Relaxed structures: Pnma CaMnO3(010) on Pbca HfO2(010)

1 cell of CaMnO3(010) on 1 of HfO2(010), with [001] along [100]; the film is strained by −1.3% and −3.9% in the plane and +2.5% along its normal. The learned potential PET-MAD placed the film on the substrate, for up to three pairs of terminations. DFT then relaxed up to 6 Å on each side of the interface, with the rest of the substrate held and the rest of the film rigid, and the same atoms of each slab alone.

The interface (12 Ca, 16 Hf, 12 Mn and 68 O atoms), relaxed in r2SCAN+rVV10:
108
Lattice="5.037 0 0 0 5.2138 0 0 0 56" pbc="T T F"
O 2.057 3.417 7.147
O 4.573 4.408 7.15
Hf 3.691 2.945 8.155
Hf 1.172 4.876 8.155
O 2.486 1.197 8.963
O 5.004 1.41 8.963
O 0.038 3.901 9.576
O 2.557 3.921 9.576
Hf 3.79 0.232 10.411
Hf 1.271 2.375 10.411
O 0.634 0.657 11.354
O 3.152 1.951 11.355
O 0.655 3.249 12.169
O 3.173 4.573 12.169
Hf 3.807 2.79 13.11
Hf 1.288 5.031 13.11
O 5.025 1.242 14.024
O 2.506 1.365 14.024
O 2.531 3.849 14.493
O 0.012 3.972 14.493
Hf 3.749 0.183 15.407
Hf 1.23 2.424 15.407
O 1.856 0.645 16.341
O 4.375 1.962 16.341
O 1.856 3.252 17.16
O 4.375 4.569 17.16
Hf 3.749 2.79 18.094
Hf 1.23 5.031 18.094
O 2.531 1.242 19.008
O 0.012 1.365 19.008
O 5.025 3.849 19.477
O 2.506 3.972 19.477
Hf 3.807 0.183 20.391
Hf 1.288 2.424 20.391
O 0.658 0.651 21.332
O 3.177 1.956 21.331
O 0.664 3.264 22.145
O 3.183 4.558 22.145
Hf 3.818 2.77 23.084
Hf 1.299 5.051 23.085
O 0.063 1.302 24.002
O 2.582 1.306 24.002
O 2.506 3.81 24.477
O 5.025 4.01 24.479
Hf 3.714 0.135 25.422
Hf 1.197 2.471 25.424
O 1.767 0.624 26.159
O 4.295 1.978 26.163
O 0.963 3.502 27.325
O 3.481 4.314 27.308
Mn 1.868 0.042 27.875
Mn 4.383 2.559 27.878
O 0.431 1.126 28.345
O 2.95 1.476 28.321
O 1.914 4.844 29.742
Ca 4.202 0.031 29.805
Ca 1.704 2.543 29.816
O 4.325 2.988 29.75
O 0.33 1.08 31.423
O 2.855 1.557 31.682
Mn 4.368 2.681 31.658
O 0.875 3.632 31.663
Mn 1.791 5.201 31.651
O 3.355 4.188 31.913
Ca 4.306 0.213 33.556
O 4.66 2.578 33.557
Ca 1.9 2.821 33.557
O 1.546 5.183 33.556
O 2.878 1.551 35.206
O 3.325 4.156 35.205
Mn 1.843 0.036 35.455
Mn 4.362 2.643 35.455
O 0.359 1.127 35.703
O 0.808 3.736 35.706
O 2.142 0.102 37.353
Ca 1.788 2.465 37.353
O 4.064 2.708 37.352
Ca 4.417 5.072 37.352
O 0.359 1.127 39.001
O 0.807 3.735 39
Mn 1.843 0.035 39.251
Mn 4.362 2.643 39.25
O 2.878 1.55 39.501
O 3.325 4.155 39.499
Ca 4.306 0.213 41.148
O 4.66 2.578 41.149
Ca 1.9 2.821 41.149
O 1.546 5.183 41.149
O 2.878 1.551 42.798
O 3.325 4.156 42.797
Mn 1.843 0.036 43.047
Mn 4.362 2.643 43.047
O 0.359 1.127 43.295
O 0.808 3.736 43.298
Ca 1.798 2.452 44.948
Ca 4.408 5.059 44.947
O 2.111 0.086 44.951
O 4.096 2.69 44.951
O 0.325 1.076 46.672
O 0.844 3.685 46.672
Mn 1.85 0.038 46.891
Mn 4.356 2.645 46.891
O 2.844 1.6 47.037
O 3.364 4.207 47.034
Ca 4.373 0.211 48.667
Ca 1.835 2.821 48.666
O 1.687 0.002 48.783
O 4.522 2.61 48.783

The strained slab of Pnma CaMnO3(010) alone (12 Ca, 12 Mn and 36 O atoms), relaxed in r2SCAN+rVV10:
60
Lattice="5.037 0 0 0 5.2138 0 0 0 34.56" pbc="T T F"
O 2.864 1.536 6.775
O 3.321 4.143 6.775
Mn 4.282 2.575 7.125
Mn 1.903 5.182 7.125
O 0.387 1.13 7.225
O 0.76 3.737 7.225
Ca 1.741 2.414 8.802
Ca 4.443 5.021 8.802
O 2.162 0.055 8.914
O 4.022 2.661 8.914
O 0.317 1.055 10.538
O 0.831 3.662 10.537
Mn 1.831 0.006 10.799
Mn 4.354 2.613 10.799
O 2.839 1.554 11.031
O 3.345 4.161 11.03
Ca 4.295 0.204 12.665
O 4.649 2.57 12.665
Ca 1.889 2.812 12.666
O 1.535 5.175 12.665
O 2.868 1.543 14.314
O 3.315 4.148 14.314
Mn 1.833 0.028 14.563
Mn 4.352 2.635 14.563
O 0.348 1.119 14.811
O 0.797 3.728 14.814
O 2.131 0.093 16.461
Ca 1.778 2.457 16.462
O 4.053 2.699 16.461
Ca 4.406 5.064 16.461
O 0.349 1.119 18.11
O 0.797 3.727 18.109
Mn 1.832 0.027 18.359
Mn 4.352 2.635 18.359
O 2.868 1.542 18.61
O 3.314 4.147 18.608
Ca 4.295 0.204 20.257
O 4.649 2.57 20.258
Ca 1.889 2.812 20.258
O 1.535 5.175 20.257
O 2.868 1.543 21.906
O 3.315 4.148 21.906
Mn 1.833 0.028 22.155
Mn 4.352 2.635 22.155
O 0.348 1.119 22.403
O 0.797 3.728 22.406
O 2.1 0.077 24.06
Ca 1.787 2.444 24.056
O 4.085 2.682 24.059
Ca 4.398 5.05 24.056
O 0.315 1.068 25.781
O 0.834 3.676 25.781
Mn 1.84 0.03 26
Mn 4.346 2.637 26
O 2.833 1.592 26.145
O 3.353 4.199 26.143
Ca 4.363 0.203 27.775
Ca 1.825 2.812 27.775
O 4.512 2.601 27.891
O 1.677 5.207 27.892

The interface (12 Ca, 16 Hf, 12 Mn and 68 O atoms), relaxed in r2SCAN+rVV10:
108
Lattice="5.037 0 0 0 5.2138 0 0 0 56" pbc="T T F"
O 2.057 3.417 7.076
O 4.573 4.408 7.079
Hf 3.691 2.945 8.085
Hf 1.172 4.876 8.084
O 2.486 1.197 8.892
O 5.004 1.41 8.893
O 0.038 3.901 9.505
O 2.557 3.921 9.505
Hf 3.79 0.232 10.34
Hf 1.271 2.375 10.34
O 0.634 0.657 11.283
O 3.152 1.951 11.284
O 0.655 3.249 12.099
O 3.173 4.573 12.098
Hf 3.807 2.79 13.04
Hf 1.288 5.031 13.04
O 5.025 1.242 13.954
O 2.506 1.365 13.954
O 2.531 3.849 14.422
O 0.012 3.972 14.422
Hf 3.749 0.183 15.336
Hf 1.23 2.424 15.336
O 1.856 0.645 16.27
O 4.375 1.962 16.27
O 1.856 3.252 17.09
O 4.375 4.569 17.09
Hf 3.749 2.79 18.023
Hf 1.23 5.031 18.023
O 2.531 1.242 18.937
O 0.012 1.365 18.937
O 5.025 3.849 19.406
O 2.506 3.972 19.406
Hf 3.807 0.183 20.32
Hf 1.288 2.424 20.32
O 0.67 0.639 21.248
O 3.187 1.968 21.247
O 0.658 3.26 22.078
O 3.176 4.562 22.077
Hf 3.801 2.801 23.008
Hf 1.281 5.019 23.012
O 0.04 1.285 23.849
O 2.563 1.32 23.855
O 2.491 3.783 24.431
O 5.007 4.032 24.437
Hf 3.675 0.243 25.303
Hf 1.164 2.353 25.292
O 1.745 0.568 25.985
O 4.293 2.019 26.005
O 1.438 2.798 27.64
O 3.79 5.024 27.638
Ca 1.327 5.097 27.94
Ca 3.789 2.607 27.963
O 0.246 1.13 29.422
Mn 3.855 0.003 29.585
Mn 1.302 2.635 29.59
O 4.879 3.706 29.589
O 2.765 1.504 29.73
O 2.372 4.124 29.837
O 4.091 0.01 31.512
Ca 1.359 0.193 31.521
O 1.06 2.538 31.513
Ca 3.778 2.789 31.523
O 2.794 1.513 33.142
O 2.347 4.121 33.142
Mn 3.831 0 33.391
Mn 1.312 2.606 33.391
O 0.276 1.093 33.642
O 4.865 3.697 33.639
O 3.533 0.064 35.289
Ca 3.886 2.428 35.288
O 1.61 2.672 35.289
Ca 1.257 5.036 35.289
O 0.276 1.092 36.936
O 4.865 3.697 36.937
Mn 3.831 -0.001 37.187
Mn 1.312 2.606 37.187
O 2.794 1.512 37.436
O 2.347 4.121 37.437
Ca 1.369 0.177 39.086
O 1.014 2.54 39.085
Ca 3.775 2.783 39.085
O 4.128 5.149 39.085
O 2.794 1.513 40.734
O 2.347 4.121 40.734
Mn 3.831 0 40.983
Mn 1.312 2.606 40.983
O 0.276 1.093 41.234
O 4.865 3.697 41.231
O 3.533 0.064 42.881
Ca 3.886 2.428 42.881
O 1.61 2.672 42.881
Ca 1.257 5.036 42.881
O 0.282 1.086 44.549
O 4.862 3.692 44.549
Mn 3.829 0.01 44.781
Mn 1.314 2.616 44.78
O 2.802 1.546 45.033
O 2.34 4.155 45.034
O 1.021 2.576 46.688
O 4.123 5.182 46.688
Ca 1.392 0.189 46.763
Ca 3.753 2.795 46.762
O 2.753 1.502 48.423
O 2.392 4.107 48.425
Mn 3.896 0.028 48.543
Mn 1.248 2.634 48.543
O 0.315 1.06 48.876
O 4.83 3.667 48.874

The strained slab of Pnma CaMnO3(010) alone (12 Ca, 12 Mn and 36 O atoms), relaxed in r2SCAN+rVV10:
60
Lattice="5.037 0 0 0 5.2138 0 0 0 34.56" pbc="T T F"
O 3.687 0.032 6.696
O 1.462 2.639 6.696
Ca 3.82 2.436 6.859
Ca 1.33 5.043 6.859
O 0.33 1.037 8.439
O 4.819 3.643 8.44
Mn 3.842 0.002 8.587
Mn 1.307 2.608 8.587
O 2.846 1.576 8.781
O 2.303 4.182 8.781
Ca 1.365 0.203 10.536
O 1.049 2.567 10.519
Ca 3.783 2.81 10.537
O 4.099 5.175 10.52
O 2.796 1.515 12.156
O 2.349 4.123 12.156
Mn 3.834 0.002 12.405
Mn 1.314 2.608 12.405
O 0.279 1.095 12.656
O 4.867 3.699 12.653
O 3.535 0.066 14.303
Ca 3.888 2.43 14.302
O 1.613 2.674 14.303
Ca 1.259 5.038 14.303
O 0.279 1.094 15.95
O 4.867 3.699 15.951
Mn 3.833 0.002 16.201
Mn 1.314 2.608 16.201
O 2.796 1.514 16.45
O 2.349 4.123 16.451
Ca 1.371 0.179 18.099
O 1.017 2.542 18.099
Ca 3.777 2.785 18.099
O 4.131 5.151 18.099
O 2.796 1.515 19.748
O 2.349 4.123 19.748
Mn 3.834 0.002 19.997
Mn 1.314 2.608 19.997
O 0.279 1.095 20.248
O 4.867 3.699 20.245
O 3.535 0.066 21.895
Ca 3.888 2.43 21.894
O 1.613 2.674 21.895
Ca 1.259 5.038 21.895
O 0.284 1.088 23.563
O 4.864 3.694 23.563
Mn 3.831 0.012 23.795
Mn 1.316 2.619 23.794
O 2.805 1.548 24.047
O 2.342 4.157 24.048
O 1.023 2.578 25.701
O 4.125 5.185 25.702
Ca 1.394 0.191 25.777
Ca 3.755 2.797 25.776
O 2.755 1.504 27.437
O 2.394 4.109 27.439
Mn 3.898 0.03 27.557
Mn 1.25 2.636 27.557
O 0.317 1.062 27.89
O 4.832 3.669 27.888
